Relaxed structures: Sb(0001) on B2O3(01−11) (trigonal boria structure)

The metal film is strained to fit the substrate, and the learned potential PET-MAD placed it. DFT then relaxed the substrate's upper half and the film's two nearest planes, with the rest of the film rigid.

The substrate's slab alone (54 B and 81 O atoms), relaxed in r2SCAN+rVV10:
135
Lattice="4.3238 0 0 -2.1619 27.1022 0 0 0 32.5322" pbc="T T F"
O 1.772 1.654 5.5
O -0.39 10.688 5.5
O 1.772 19.722 5.5
O -0.458 8.329 5.776
O 1.704 17.363 5.776
O -0.458 26.397 5.776
B 2.353 0.506 5.929
B 0.191 9.541 5.929
B 2.353 18.575 5.929
O 0.318 3.383 6.043
O 2.48 12.417 6.043
O 0.318 21.451 6.043
B -0.169 4.572 6.436
O 2.79 4.724 6.381
B 1.993 13.606 6.436
O 0.628 13.758 6.381
B -0.169 22.64 6.436
O -1.534 22.792 6.381
B 1.212 2.461 6.46
B 3.374 11.495 6.46
B 1.212 20.529 6.46
O 3.462 0.568 6.755
O 0.629 5.652 6.752
B 2.002 5.764 6.763
O 1.3 9.602 6.755
O 2.791 14.687 6.752
B -0.16 14.798 6.763
O -0.862 18.637 6.755
O 0.629 23.721 6.752
B 2.002 23.832 6.763
B 3.601 7.736 6.985
B 1.44 16.77 6.985
B -0.722 25.804 6.985
O 2.503 6.954 7.183
O 0.341 15.988 7.183
O -1.821 25.022 7.183
O 1.518 2.213 7.79
O -0.644 11.247 7.79
O 1.518 20.281 7.79
B 3.153 0.044 7.981
B 0.992 9.078 7.981
B -1.17 18.112 7.981
O -0.051 8.184 8.108
O 2.111 17.218 8.108
O -0.051 26.252 8.108
O -0.143 3.432 8.932
O 2.019 12.466 8.932
O -0.143 21.5 8.932
B 0.929 2.578 8.971
B 3.091 11.612 8.971
B 0.929 20.646 8.971
O 3.858 0.453 9.068
O 1.696 9.487 9.068
O -0.466 18.521 9.068
O 2.488 4.891 9.532
O 0.326 13.925 9.532
O 2.488 22.959 9.532
B 3.524 4.095 9.93
O 0.635 6.233 9.938
B 1.362 13.129 9.93
O 2.797 15.267 9.938
B -0.8 22.163 9.93
O 0.635 24.301 9.938
B 1.998 6.078 9.995
B -0.164 15.112 9.995
B 1.998 24.146 9.995
O 1.509 2.162 10.153
O -0.653 11.196 10.153
O 1.509 20.23 10.153
O 2.796 7.152 10.309
B -0.162 7.3 10.263
O 0.634 16.186 10.309
B 1.999 16.334 10.263
O -1.527 25.221 10.309
B -0.163 25.368 10.263
B 3.556 0.202 10.393
B 1.395 9.236 10.393
B -0.767 18.27 10.393
O 0.342 8.461 10.788
O 2.504 17.495 10.788
O 0.342 26.529 10.788
O 3.861 3.876 11.239
O 1.699 12.91 11.239
O -0.463 21.944 11.239
B 0.947 1.74 11.34
B 3.108 10.775 11.34
B 0.947 19.809 11.34
O 4.216 0.865 11.387
O 2.054 9.899 11.387
O -0.108 18.933 11.387
O 2.131 5.208 12.191
O -0.031 14.242 12.191
O 2.131 23.276 12.191
B 3.163 4.301 12.324
B 1.001 13.335 12.324
B -1.161 22.369 12.324
O 1.529 2.121 12.519
O -0.632 11.155 12.519
O 1.529 20.189 12.519
O 0.35 6.427 13.112
O 2.512 15.461 13.112
O 0.35 24.495 13.112
B 1.452 5.652 13.313
B -0.71 14.686 13.313
B 1.452 23.72 13.313
O 3.465 3.777 13.55
B -0.152 7.615 13.538
O 2.799 7.727 13.547
O 1.303 12.811 13.55
B 2.01 16.649 13.538
O 0.637 16.761 13.547
O -0.859 21.845 13.55
B -0.152 25.683 13.538
O -1.525 25.795 13.547
B 1.219 1.881 13.85
B 3.381 10.915 13.85
B 1.219 19.949 13.85
O 0.636 8.65 13.935
B 2 8.806 13.871
O 2.798 17.684 13.935
B -0.162 17.84 13.871
O 0.636 26.718 13.935
B 2 26.874 13.871
O 0.325 0.96 14.269
O 2.487 9.994 14.269
O 0.325 19.028 14.269
B 2.356 3.842 14.374
B 0.194 12.876 14.374
B 2.356 21.91 14.374
O 1.708 5.055 14.521
O -0.454 14.089 14.521
O 1.708 23.123 14.521
O 1.773 2.696 14.807
O -0.389 11.73 14.807
O 1.773 20.764 14.807

The strained film alone (42 Sb atoms), relaxed in r2SCAN+rVV10:
42
Lattice="4.3238 0 0 -2.1619 27.1022 0 0 0 32.5322" pbc="T T F"
Sb 3.526 2.762 16.7
Sb 1.364 6.634 16.7
Sb -0.798 10.505 16.7
Sb 1.364 14.377 16.7
Sb -0.798 18.249 16.7
Sb 1.364 22.12 16.7
Sb -0.798 25.992 16.7
Sb 1.365 1.463 18.19
Sb 3.527 5.334 18.19
Sb 1.365 9.206 18.19
Sb -0.797 13.078 18.19
Sb 1.365 16.95 18.19
Sb -0.797 20.821 18.19
Sb 1.365 24.693 18.19
Sb 3.522 0.074 20.464
Sb 1.36 3.946 20.464
Sb 3.522 7.818 20.464
Sb 1.36 11.689 20.464
Sb -0.802 15.561 20.464
Sb 1.36 19.433 20.464
Sb -0.802 23.305 20.464
Sb 3.522 2.655 21.974
Sb 1.36 6.527 21.974
Sb -0.802 10.399 21.974
Sb 1.36 14.271 21.974
Sb -0.802 18.142 21.974
Sb 1.36 22.014 21.974
Sb -0.802 25.886 21.974
Sb 1.36 1.365 24.245
Sb 3.522 5.237 24.245
Sb 1.36 9.108 24.245
Sb -0.802 12.98 24.245
Sb 1.36 16.852 24.245
Sb -0.802 20.724 24.245
Sb 1.36 24.595 24.245
Sb 3.522 0.074 25.755
Sb 1.36 3.946 25.755
Sb 3.522 7.818 25.755
Sb 1.36 11.689 25.755
Sb -0.802 15.561 25.755
Sb 1.36 19.433 25.755
Sb -0.802 23.305 25.755
